Relaxed structures from a DFT study of Cu on Al's site in LaAlO3 (R-3c)

They can include metastable forms and reference structures, such as a clean host or a free molecule. Learned potentials proposed many of the starting structures, and made any amorphous part.

A periodic cell (31 Al, 1 Cu, 32 La and 96 O atoms, net moment 2 μB), relaxed in DD-r2SCAN (22.6% exact exchange):
160
Lattice="0 0 -13.0462 0 -12.3347 4.3487 -10.6821 6.1673 4.3487" pbc="T T T"
O -1.261 -7.076 -9.78
O -0.158 -4.631 -9.773
O -1.263 -2.186 -9.785
La -5.342 -0.003 -9.781
O -2.817 0 -9.785
La -0.005 0.001 -9.783
O -6.56 2.172 -9.804
Al -0.001 -3.085 -8.697
Al -2.67 1.542 -8.698
O -1.414 -8.613 -7.609
O -2.518 -6.167 -7.609
O -4.08 -3.989 -7.613
O -1.41 -3.723 -7.605
O -5.183 -1.55 -7.601
La -2.667 -1.544 -7.61
O -6.742 0.599 -7.588
O -1.412 0.642 -7.608
O -4.082 0.898 -7.613
O -7.832 3.113 -7.588
La -5.34 3.082 -7.613
O -9.421 5.268 -7.612
Al -0.001 -9.251 -6.523
Al -2.671 -4.625 -6.523
Al -5.324 -0.009 -6.509
Al 0 0 -6.523
O -1.256 -10.151 -5.43
O -3.919 -9.888 -5.444
La -8.01 -7.708 -5.432
O -5.489 -7.709 -5.434
La -2.667 -7.706 -5.435
O -0.151 -7.706 -5.442
O -9.273 -5.523 -5.434
O -3.932 -5.525 -5.436
O -6.602 -5.269 -5.437
O -1.263 -5.266 -5.433
O -8.157 -3.083 -5.436
La -5.342 -3.087 -5.434
O -2.824 -3.083 -5.437
O -6.592 -0.904 -5.423
O -1.258 -0.904 -5.434
O -9.271 -0.643 -5.438
O -3.923 -0.637 -5.433
La -8.012 1.542 -5.446
O -5.489 1.544 -5.439
O -9.275 3.726 -5.437
Al -5.341 -6.166 -4.347
Al 0 -6.168 -4.348
Al -8.011 -1.542 -4.348
Al -2.671 -1.542 -4.348
Al -5.342 3.084 -4.348
O -2.525 -9.252 -3.26
La -0.004 -9.252 -3.262
O -4.08 -7.066 -3.261
O -6.75 -6.797 -3.254
O -1.409 -6.813 -3.262
O -10.535 -4.627 -3.259
La -8.013 -4.621 -3.261
O -5.19 -4.622 -3.264
La -2.674 -4.629 -3.262
O -6.755 -2.443 -3.255
O -1.419 -2.447 -3.264
O -9.424 -2.185 -3.265
O -4.085 -2.18 -3.262
La -10.681 0.001 -3.258
O -7.868 -0.001 -3.26
La -5.344 0.001 -3.258
O -2.518 -0.001 -3.26
O -9.421 2.187 -3.26
O -4.08 2.183 -3.264
O -6.75 2.438 -3.262
O -10.535 4.627 -3.263
La -8.012 4.623 -3.258
Al -8.013 -7.689 -2.16
Al -2.671 -7.709 -2.174
Al -5.342 -3.083 -2.174
Al -0.018 -3.074 -2.187
Al -8.012 1.542 -2.174
Al -2.671 1.542 -2.174
La -2.668 -10.789 -1.085
O -0.152 -10.796 -1.084
O -3.933 -8.606 -1.086
O -1.262 -8.353 -1.087
O -6.603 -8.34 -1.076
O -8.169 -6.162 -1.084
La -5.339 -6.166 -1.085
O -2.818 -6.166 -1.088
La -0.003 -6.166 -1.083
O -6.6 -3.987 -1.086
O -1.261 -3.982 -1.083
O -9.27 -3.72 -1.087
O -3.931 -3.725 -1.089
La -8.012 -1.539 -1.09
O -5.49 -1.543 -1.085
La -2.675 -1.54 -1.087
O -0.159 -1.533 -1.096
O -9.275 0.646 -1.086
O -3.932 0.639 -1.091
O -6.604 0.897 -1.087
La -10.68 3.083 -1.09
O -8.156 3.084 -1.088
La -5.344 3.082 -1.09
Al -0.001 -9.252 0
Al -8.012 -4.625 0.001
Al -2.672 -4.626 0.001
Al -5.341 0.001 0
Al -0.001 0.001 0
Al -8.013 4.625 0
La 0 -12.331 1.086
O -1.41 -9.893 1.088
O -5.191 -7.712 1.094
La -2.675 -7.712 1.088
O -6.754 -5.531 1.088
O -1.423 -5.53 1.096
O -9.425 -5.263 1.087
O -4.087 -5.267 1.083
O -7.856 -3.089 1.085
La -5.337 -3.084 1.086
O -2.525 -3.084 1.088
La 0 -3.081 1.084
O -9.421 -0.911 1.077
O -4.08 -0.897 1.088
O -6.75 -0.642 1.089
O -1.409 -0.644 1.087
O -10.535 1.539 1.091
La -8.012 1.542 1.098
O -5.185 1.548 1.077
La -2.668 1.54 1.086
O -6.753 3.727 1.091
O -9.433 3.987 1.075
Al -5.342 -6.168 2.175
Al -0.017 -6.178 2.188
Al -8.012 -1.561 2.161
Al -2.671 -1.542 2.175
O -8.192 -0.029 3.24
O -9.282 2.485 3.24
O -1.263 -11.429 3.265
O -2.825 -9.251 3.261
O -6.6 -7.065 3.266
O -9.269 -6.808 3.256
O -3.929 -6.805 3.261
La -8.011 -4.63 3.262
O -5.49 -4.624 3.26
La -2.674 -4.624 3.263
O -9.274 -2.454 3.255
O -3.933 -2.44 3.262
O -6.603 -2.184 3.264
Al -2.671 -7.709 4.349
Cu -8.012 1.542 4.349
Al -5.341 -3.085 4.35
O -4.082 -8.342 5.432
O -7.867 -6.168 5.437
La -5.343 -6.163 5.435
O -9.422 -3.982 5.438
O -6.751 -3.728 5.435
O -10.536 -1.542 5.435
La -8.015 -1.543 5.433
O -9.464 0.912 5.456
Al -5.325 -9.241 6.51
Al -8.012 -4.625 6.524
La -10.681 -3.088 7.612

A periodic cell (31 Al, 1 Cu, 32 La and 96 O atoms, charge -1, net moment 1 μB), relaxed in DD-r2SCAN (22.6% exact exchange):
160
Lattice="0 0 -13.0462 0 -12.3347 4.3487 -10.6821 6.1673 4.3487" pbc="T T T"
La -2.664 1.538 -11.955
O -1.402 -0.629 -11.94
O -1.27 -2.203 -9.787
La -5.334 0.003 -9.782
O -2.831 -0.015 -9.763
O -0.181 -4.663 -9.749
Al -0.007 -3.098 -8.7
Al -2.673 1.539 -8.692
O -9.421 5.239 -7.65
O -1.408 -8.605 -7.604
O -4.075 -8.315 -7.587
O -2.499 -6.151 -7.643
O -4.075 -3.976 -7.615
O -6.743 -3.709 -7.588
O -1.41 -3.71 -7.587
O -5.171 -1.531 -7.616
La -2.674 -1.547 -7.613
O -6.752 0.648 -7.607
O -1.458 0.635 -7.578
O -9.422 0.927 -7.582
O -4.096 0.927 -7.6
O -7.836 3.09 -7.647
Al -0.005 -9.248 -6.526
Al -2.671 -4.631 -6.528
Al -5.342 0 -6.523
Al -0.037 -0.015 -6.495
Al -8.017 4.587 -6.548
O -3.932 -5.565 -5.481
O -6.61 -0.912 -5.459
O -9.292 3.647 -5.48
O -1.263 -10.176 -5.444
O -3.929 -9.902 -5.443
O -5.499 -7.732 -5.413
La -2.668 -7.713 -5.434
O -0.166 -7.717 -5.415
O -6.605 -5.288 -5.449
O -1.264 -5.28 -5.44
La -10.674 -3.089 -5.431
O -8.162 -3.101 -5.411
La -5.348 -3.086 -5.441
O -2.841 -3.108 -5.411
O -1.271 -0.943 -5.449
O -9.278 -0.658 -5.441
O -3.931 -0.648 -5.441
La -8.009 1.53 -5.433
O -5.495 1.519 -5.409
La -2.681 1.545 -5.433
Al -5.333 -6.168 -4.361
Al -5.344 3.084 -4.351
Al -8.009 -1.543 -4.347
Al -2.671 -1.542 -4.349
La -5.335 -9.244 -3.262
O -2.511 -9.235 -3.282
O -4.07 -7.055 -3.265
O -6.733 -6.792 -3.253
O -10.518 -4.62 -3.279
O -5.142 -4.596 -3.337
La -2.661 -4.628 -3.264
O -6.735 -2.413 -3.273
O -1.412 -2.435 -3.256
O -9.421 -2.162 -3.253
La -10.678 -0.002 -3.258
O -7.855 0.019 -3.287
La -5.347 0.007 -3.259
O -2.502 0.025 -3.286
O -9.424 2.187 -3.254
O -4.078 2.197 -3.257
O -10.532 4.625 -3.287
O -1.405 -6.788 -3.24
La -7.997 -4.626 -3.216
O -4.072 -2.14 -3.248
O -6.752 2.464 -3.245
Al -2.671 -7.709 -2.174
Al -5.305 -3.068 -2.202
Al -0.001 -3.083 -2.174
Al -8.012 1.542 -2.174
O -6.49 -3.991 -1.191
O -3.937 -8.63 -1.109
O -6.601 -8.387 -1.103
O -1.273 -8.363 -1.083
O -8.217 -6.303 -1.127
La -10.654 -6.165 -1.067
La -5.368 -6.153 -1.086
O -2.832 -6.183 -1.066
La -0.007 -6.173 -1.086
O -1.246 -4.01 -1.097
O -9.297 -3.698 -1.118
O -3.885 -3.718 -1.119
La -8.003 -1.569 -1.063
O -0.171 -1.552 -1.081
O -5.492 -1.541 -1.061
La -2.668 -1.536 -1.084
O -9.273 0.62 -1.103
O -3.932 0.627 -1.11
O -6.6 0.897 -1.095
La -10.678 3.078 -1.09
O -8.17 3.065 -1.062
La -5.347 3.086 -1.09
O -0.2 -10.822 -1.011
Al -0.009 -9.25 0.012
Cu -8.012 -4.625 0
Al -2.67 -4.622 -0.005
Al -10.68 0.001 0.002
Al -5.336 0.015 0.003
Al -8.015 4.627 -0.001
O -1.41 -9.853 1.133
La -8.021 -7.681 1.063
O -5.177 -7.701 1.067
La -2.674 -7.705 1.085
O -6.727 -5.552 1.118
O -1.413 -5.516 1.095
O -4.079 -5.242 1.095
La -10.656 -3.097 1.086
La -5.37 -3.085 1.067
O -2.511 -3.068 1.066
La -0.008 -3.086 1.085
O -7.808 -2.948 1.127
O -9.424 -0.863 1.103
O -4.072 -0.881 1.09
O -6.732 -0.563 1.131
O -10.529 1.565 1.061
La -8.015 1.554 1.085
O -5.161 1.58 1.052
O -6.747 3.742 1.092
O -9.414 3.997 1.11
O -9.534 -5.26 1.191
Al -2.671 -10.786 2.18
Al -5.337 -6.17 2.178
Al -0.006 -6.171 2.178
Al -8.007 -1.502 2.2
Al -2.671 -1.542 2.175
O -1.267 -7.103 3.239
La -8.027 -4.624 3.216
O -3.94 -2.454 3.243
O -6.602 2.157 3.234
O -1.267 -11.441 3.267
O -2.844 -9.266 3.294
O -6.604 -7.089 3.254
O -9.29 -6.837 3.273
O -3.934 -6.813 3.255
O -5.506 -4.63 3.279
La -2.679 -4.621 3.257
O -9.291 -2.459 3.254
O -6.604 -2.155 3.302
O -8.188 -0.006 3.298
O -9.273 2.437 3.259
Al -2.671 -7.709 4.349
Al -5.345 -3.078 4.349
Al -8.012 1.542 4.349
Al -10.679 6.162 4.349
La -10.676 -6.164 5.442
La -5.35 -6.161 5.431
O -7.862 -6.15 5.412
O -9.419 -3.962 5.449
O -10.525 -1.519 5.414
La -8.013 -1.547 5.439
Al -5.337 -9.247 6.52
Al -8.012 -4.625 6.523
La -8.011 -7.703 7.607
O -9.281 -5.541 7.588

A periodic cell (31 Al, 1 Cu, 32 La and 96 O atoms, charge -2), relaxed in DD-r2SCAN (22.6% exact exchange):
160
Lattice="0 0 -13.0462 0 -12.3347 4.3487 -10.6821 6.1673 4.3487" pbc="T T T"
O -1.421 -0.582 -11.895
Al -0.005 -6.17 -10.866
Al -2.671 -1.538 -10.866
O -1.24 -7.088 -9.757
La -2.656 -4.617 -9.782
O -0.146 -4.632 -9.774
O -1.266 -2.184 -9.778
O -2.846 -0.009 -9.757
La 0 -0.018 -9.782
O -6.525 2.152 -9.749
Al -0.006 -12.284 -8.663
Al -2.671 -7.709 -8.696
Al -0.001 -3.084 -8.697
Al -7.966 1.52 -8.663
Al -2.671 1.54 -8.696
O -1.425 -8.635 -7.608
La -5.332 -6.168 -7.604
O -2.515 -6.175 -7.607
La -0.002 -6.15 -7.612
O -4.089 -4.01 -7.633
O -6.752 -3.687 -7.598
O -1.415 -3.73 -7.619
La -2.656 -1.55 -7.612
O -5.162 -1.541 -7.612
O -6.759 0.602 -7.597
O -1.423 0.638 -7.603
O -4.099 0.925 -7.611
O -9.411 5.265 -7.598
O -7.809 3.063 -7.547
Al -5.333 -9.252 -6.518
Al -0.001 -9.251 -6.522
Al -8.007 -4.619 -6.526
Al -2.675 -4.624 -6.527
Al -5.342 0 -6.522
Al -8.008 4.623 -6.518
O -3.897 -9.875 -5.45
O -2.875 -3.064 -5.498
O -1.244 -10.179 -5.434
O -5.498 -7.709 -5.435
La -2.682 -7.698 -5.431
O -0.187 -7.725 -5.444
O -9.256 -5.515 -5.437
O -3.935 -5.532 -5.442
O -6.595 -5.251 -5.433
O -1.273 -5.266 -5.447
O -8.171 -3.08 -5.432
La -5.347 -3.092 -5.436
O -6.585 -0.926 -5.433
O -1.251 -0.892 -5.444
O -9.261 -0.639 -5.441
O -3.924 -0.603 -5.448
La -8.028 1.549 -5.433
O -5.521 1.54 -5.433
O -9.268 3.729 -5.426
La -0.001 -3.084 -5.323
Al -2.718 -1.521 -4.382
Al -5.342 -6.168 -4.348
Al -8.013 -1.541 -4.349
Al -5.343 3.083 -4.347
O -1.574 -2.426 -3.351
O -2.513 -9.255 -3.264
La -0.006 -9.259 -3.255
La -5.336 -9.243 -3.261
O -4.089 -7.085 -3.263
O -6.749 -6.804 -3.254
O -1.427 -6.82 -3.259
O -10.497 -4.61 -3.252
La -8.002 -4.637 -3.265
O -5.185 -4.627 -3.261
O -9.44 -2.156 -3.263
O -4.158 -2.153 -3.296
O -7.837 0.008 -3.288
La -5.346 0.008 -3.255
O -2.526 0.02 -3.26
O -9.417 2.184 -3.267
O -4.091 2.178 -3.261
O -6.751 2.453 -3.258
O -10.538 4.631 -3.271
La -8.027 4.616 -3.263
La -2.614 -4.591 -3.225
O -6.787 -2.461 -3.246
La 0.001 -0.067 -3.225
Al -2.676 -7.717 -2.17
Al -5.351 -3.083 -2.178
Cu -0.001 -3.084 -2.174
Al -8.013 1.537 -2.179
La -2.656 -10.79 -1.082
O -0.151 -10.788 -1.093
O -3.931 -8.649 -1.098
O -6.595 -8.325 -1.063
O -1.255 -8.346 -1.089
O -8.169 -6.161 -1.089
La -5.351 -6.167 -1.092
O -2.884 -6.218 -1.052
La -0.002 -6.101 -1.123
O -6.6 -3.996 -1.083
O -9.258 -3.7 -1.088
O -3.948 -3.719 -1.091
La -2.612 -1.574 -1.123
La -8.002 -1.543 -1.087
O -5.508 -1.546 -1.081
O -9.262 0.581 -1.15
O -3.928 0.633 -1.087
O -6.594 0.898 -1.097
O -8.157 3.07 -1.095
La -5.346 3.068 -1.082
O -1.353 -4.118 -0.992
O -0.217 -1.396 -0.991
Al -0.001 -9.251 0.001
Al -2.713 -4.656 0.035
Al -8.013 -4.627 0
Al -10.678 -0.051 -0.034
Al -5.342 0 0.001
La -0.001 -3.084 0.975
O -10.467 1.395 0.993
O -9.33 4.117 0.993
O -1.423 -9.878 1.083
O -5.164 -7.707 1.086
La -2.667 -7.719 1.088
O -6.768 -5.553 1.089
O -9.444 -5.247 1.061
O -4.114 -5.241 1.097
O -7.831 -3.103 1.099
La -5.337 -3.069 1.083
O -2.527 -3.071 1.096
O -9.412 -0.98 1.056
O -4.089 -0.899 1.098
O -6.756 -0.633 1.088
O -5.175 1.545 1.082
La -2.681 1.542 1.088
La -8.071 1.573 1.124
O -6.735 3.718 1.093
O -1.458 -5.563 1.154
Al -2.675 -10.785 2.179
Al -10.679 -6.166 2.17
Al -5.342 -6.168 2.175
Al -8.009 -1.55 2.171
O -9.225 -6.772 3.196
La -8.069 4.59 3.226
O -1.271 -11.356 3.294
O -2.852 -9.233 3.251
O -6.57 -7.094 3.253
O -3.915 -6.783 3.261
La -8.016 -4.617 3.262
O -5.519 -4.628 3.264
O -9.26 -2.458 3.268
O -3.933 -2.454 3.259
O -6.592 -2.179 3.262
O -8.158 -0.021 3.261
La -5.337 -0.009 3.257
O -9.11 2.425 3.353
Al -7.971 -7.68 4.315
Al -5.341 -3.084 4.349
O -4.084 -8.339 5.433
O -7.8 -6.117 5.402
O -9.429 -3.99 5.439
O -10.532 -1.548 5.444
La -8.028 -1.546 5.432
O -9.433 0.891 5.445
La -10.677 -3.076 7.605

The perfect supercell (32 Al, 32 La and 96 O atoms), relaxed in r2SCAN:
160
Lattice="0 0 -13.1111 0 -12.3986 4.3704 -10.7375 6.1993 4.3704" pbc="T T T"
O -0.162 -4.649 -9.833
O -1.262 -2.185 -9.833
O -2.846 0.001 -9.834
La -0.001 0 -9.833
Al -0.001 -3.1 -8.74
Al -2.685 1.55 -8.74
O -1.423 -8.664 -7.648
O -2.524 -6.2 -7.647
La -0.001 -6.199 -7.648
O -4.108 -4.014 -7.648
O -1.424 -3.736 -7.648
O -5.209 -1.55 -7.647
La -2.685 -1.55 -7.648
O -6.792 0.635 -7.648
O -1.423 0.635 -7.648
O -4.108 0.914 -7.648
O -7.893 3.099 -7.647
La -5.369 3.1 -7.648
O -9.477 5.285 -7.648
Al -0.001 -9.299 -6.555
Al -2.685 -4.649 -6.555
Al -5.369 0 -6.555
Al -0.001 0 -6.555
Al -8.054 4.65 -6.555
O -1.262 -10.213 -5.462
O -3.947 -9.934 -5.462
O -5.53 -7.749 -5.463
La -2.685 -7.749 -5.463
O -0.161 -7.749 -5.463
O -3.946 -5.563 -5.462
O -6.631 -5.285 -5.462
O -1.262 -5.285 -5.462
O -8.215 -3.099 -5.463
La -5.369 -3.099 -5.462
O -2.846 -3.099 -5.463
La 0 -3.099 -5.462
O -6.631 -0.914 -5.462
O -1.262 -0.914 -5.462
O -9.315 -0.635 -5.462
O -3.947 -0.635 -5.462
La -8.054 1.55 -5.462
La -2.685 1.55 -5.463
O -5.53 1.55 -5.463
O -9.315 3.735 -5.462
Al -5.369 -6.199 -4.37
Al -0.001 -6.199 -4.37
Al -8.054 -1.55 -4.37
Al -2.685 -1.55 -4.37
Al -5.369 3.1 -4.37
O -2.524 -9.3 -3.276
La -0.001 -9.299 -3.277
O -4.108 -7.114 -3.277
O -6.792 -6.835 -3.278
O -1.424 -6.835 -3.278
O -10.578 -4.65 -3.277
O -5.209 -4.65 -3.276
La -8.054 -4.649 -3.277
La -2.685 -4.649 -3.277
O -6.792 -2.465 -3.277
O -1.423 -2.465 -3.277
O -9.477 -2.186 -3.278
O -4.108 -2.186 -3.278
O -7.893 -0.001 -3.276
La -5.369 0 -3.277
O -2.524 0 -3.277
La 0 0 -3.277
O -9.477 2.185 -3.277
O -4.108 2.185 -3.277
O -6.792 2.464 -3.278
O -10.577 4.649 -3.277
La -8.054 4.65 -3.277
Al -2.685 -7.749 -2.185
Al -5.369 -3.1 -2.185
Al -0.001 -3.1 -2.185
Al -8.054 1.55 -2.185
Al -2.685 1.55 -2.185
O -0.161 -10.848 -1.093
O -3.947 -8.663 -1.091
O -6.631 -8.384 -1.092
O -1.262 -8.384 -1.092
O -8.215 -6.199 -1.093
La -5.369 -6.199 -1.092
O -2.846 -6.199 -1.093
La 0 -6.199 -1.092
O -6.631 -4.013 -1.092
O -1.262 -4.013 -1.091
O -9.315 -3.735 -1.092
O -3.947 -3.735 -1.092
La -8.054 -1.55 -1.092
O -5.53 -1.549 -1.093
La -2.685 -1.55 -1.092
O -0.161 -1.549 -1.093
O -9.315 0.636 -1.091
O -3.946 0.636 -1.091
O -6.631 0.915 -1.092
O -8.215 3.1 -1.093
La -5.369 3.1 -1.092
Al -0.001 -9.299 0.001
Al -8.054 -4.649 0.001
Al -2.685 -4.649 0.001
Al -5.369 0 0.001
Al -0.001 0 0
Al -8.054 4.65 0
O -1.424 -9.935 1.092
O -5.209 -7.75 1.094
La -2.685 -7.749 1.093
O -6.792 -5.564 1.093
O -1.423 -5.564 1.093
O -9.477 -5.285 1.093
O -4.108 -5.286 1.092
O -7.893 -3.1 1.094
La -5.369 -3.1 1.093
O -2.524 -3.1 1.094
La -0.001 -3.1 1.093
O -9.477 -0.915 1.093
O -4.108 -0.915 1.093
O -6.792 -0.636 1.092
O -1.424 -0.636 1.092
O -10.578 1.549 1.094
O -5.209 1.549 1.094
La -8.054 1.55 1.093
La -2.685 1.55 1.093
O -6.792 3.735 1.093
O -9.477 4.013 1.093
Al -5.369 -6.199 2.186
Al -0.001 -6.199 2.186
Al -8.054 -1.55 2.186
Al -2.685 -1.55 2.186
Al -5.369 3.1 2.186
O -1.262 -11.484 3.278
O -2.846 -9.299 3.278
La -0.001 -9.299 3.278
O -6.631 -7.113 3.279
O -1.262 -7.113 3.279
O -9.315 -6.834 3.278
O -3.947 -6.835 3.278
La -8.054 -4.649 3.278
O -5.53 -4.649 3.278
La -2.685 -4.649 3.278
O -9.315 -2.464 3.279
O -3.946 -2.464 3.279
O -6.631 -2.185 3.278
O -8.215 0.001 3.278
La -5.369 0 3.278
O -6.631 2.186 3.279
O -9.316 2.464 3.278
La -8.054 4.65 3.278
Al -2.685 -7.749 4.371
Al -5.369 -3.1 4.371
Al -8.054 1.55 4.371
O -4.108 -8.385 5.463
O -7.893 -6.2 5.464
La -5.369 -6.199 5.463
O -9.477 -4.014 5.463
O -6.792 -3.736 5.463
O -10.577 -1.55 5.464
La -8.054 -1.55 5.463
O -9.477 0.914 5.463
Al -8.054 -4.649 6.556
O -9.315 -5.563 7.649

A periodic cell (31 Al, 1 Cu, 32 La and 96 O atoms, net moment 2 μB), relaxed in r2SCAN:
160
Lattice="0 0 -13.1111 0 -12.3986 4.3704 -10.7375 6.1993 4.3704" pbc="T T T"
O -6.575 2.167 -9.858
O -1.261 -7.126 -9.828
O -0.173 -4.658 -9.819
O -1.264 -2.187 -9.832
La -5.371 -0.003 -9.827
O -2.844 0.001 -9.834
La -0.006 0 -9.831
Al -0.001 -3.1 -8.74
Al -2.683 1.55 -8.741
O -4.106 -4.022 -7.653
O -4.109 0.913 -7.652
La -5.367 3.097 -7.653
O -9.476 5.284 -7.651
O -1.428 -8.67 -7.646
O -2.516 -6.199 -7.647
O -1.422 -3.731 -7.642
O -5.195 -1.561 -7.636
La -2.679 -1.552 -7.648
O -6.781 0.578 -7.621
O -1.425 0.634 -7.645
O -7.849 3.137 -7.619
Al -0.001 -9.298 -6.555
Al -2.685 -4.649 -6.555
Al 0 0 -6.555
Al -5.347 -0.011 -6.538
O -1.255 -10.214 -5.456
O -3.93 -9.927 -5.473
La -8.05 -7.748 -5.457
O -5.53 -7.749 -5.46
La -2.68 -7.745 -5.463
O -0.164 -7.745 -5.47
O -9.316 -5.561 -5.461
O -3.946 -5.564 -5.464
O -6.63 -5.286 -5.464
O -1.264 -5.282 -5.458
La -10.736 -3.105 -5.46
O -8.211 -3.099 -5.463
La -5.37 -3.104 -5.461
O -2.853 -3.098 -5.465
O -1.257 -0.92 -5.461
O -9.312 -0.636 -5.466
O -3.935 -0.627 -5.459
La -8.054 1.55 -5.479
O -5.53 1.554 -5.467
O -9.318 3.735 -5.465
O -6.617 -0.919 -5.446
Al -5.369 -6.197 -4.369
Al 0 -6.2 -4.37
Al -8.053 -1.55 -4.37
Al -2.685 -1.55 -4.37
Al -5.37 3.1 -4.37
O -2.526 -9.301 -3.275
La -0.005 -9.301 -3.279
O -4.107 -7.113 -3.278
O -6.791 -6.818 -3.268
O -1.422 -6.839 -3.279
O -10.576 -4.651 -3.274
La -2.688 -4.654 -3.279
La -8.055 -4.643 -3.277
O -5.204 -4.645 -3.281
O -6.797 -2.466 -3.271
O -1.435 -2.472 -3.281
O -9.48 -2.187 -3.283
O -4.113 -2.179 -3.279
La -10.735 0.002 -3.274
O -7.898 -0.001 -3.276
La -5.373 0.002 -3.274
O -2.517 -0.002 -3.275
O -9.475 2.189 -3.277
O -4.106 2.182 -3.281
O -6.79 2.459 -3.278
La -8.053 4.645 -3.274
O -10.577 4.652 -3.28
Al -8.055 -7.725 -2.168
Al -2.685 -7.749 -2.185
Al -5.37 -3.099 -2.185
Al -0.023 -3.088 -2.201
Al -8.054 1.55 -2.185
Al -2.685 1.55 -2.185
O -0.166 -10.853 -1.088
La -2.682 -10.844 -1.09
O -3.948 -8.66 -1.091
O -6.633 -8.369 -1.077
O -1.263 -8.385 -1.092
O -8.227 -6.193 -1.089
La -5.365 -6.198 -1.091
O -2.844 -6.197 -1.095
La -0.003 -6.196 -1.087
O -6.627 -4.02 -1.093
O -1.261 -4.012 -1.087
O -9.312 -3.727 -1.092
O -3.945 -3.734 -1.095
O -5.531 -1.552 -1.089
La -8.054 -1.546 -1.095
La -2.691 -1.547 -1.092
O -0.175 -1.539 -1.104
O -9.318 0.64 -1.091
O -3.948 0.632 -1.098
O -6.633 0.911 -1.092
La -10.734 3.098 -1.095
O -8.21 3.101 -1.094
La -5.373 3.097 -1.095
Al -0.002 -9.301 0
Al -8.054 -4.649 0
Al -2.687 -4.65 0.001
Al -5.369 0.001 0
Al -0.002 0.002 0
Al -8.055 4.649 0
La 0 -12.394 1.092
O -1.424 -9.934 1.095
O -5.206 -7.754 1.101
La -2.69 -7.753 1.093
O -6.796 -5.572 1.093
O -1.44 -5.572 1.104
O -9.48 -5.279 1.094
O -4.115 -5.284 1.087
O -7.881 -3.106 1.09
La -5.364 -3.1 1.091
O -2.526 -3.1 1.094
La 0.001 -3.096 1.088
O -9.475 -0.93 1.078
O -4.106 -0.912 1.093
O -6.79 -0.635 1.096
O -1.422 -0.637 1.093
O -10.578 1.546 1.098
La -8.054 1.55 1.11
La -2.682 1.547 1.092
O -5.197 1.558 1.079
O -6.795 3.736 1.097
O -9.491 4.019 1.077
Al -5.369 -6.2 2.186
Al -0.021 -6.213 2.202
Al -8.052 -1.574 2.169
Al -2.685 -1.55 2.186
O -1.264 -11.477 3.284
O -2.854 -9.299 3.277
O -6.628 -7.112 3.283
O -9.31 -6.833 3.272
O -3.942 -6.828 3.277
La -8.053 -4.656 3.278
O -5.531 -4.648 3.275
La -2.688 -4.646 3.28
O -9.317 -2.481 3.269
O -3.948 -2.463 3.278
O -6.632 -2.184 3.282
O -8.258 -0.037 3.25
O -9.326 2.522 3.251
Al -2.685 -7.749 4.371
Al -5.368 -3.101 4.372
Cu -8.054 1.55 4.371
O -4.109 -8.372 5.458
O -7.897 -6.2 5.464
La -5.372 -6.194 5.461
O -9.477 -4.013 5.465
O -6.792 -3.738 5.462
La -8.058 -1.551 5.458
O -10.578 -1.55 5.461
O -9.532 0.932 5.489
Al -5.349 -9.286 6.539
Al -8.054 -4.649 6.556
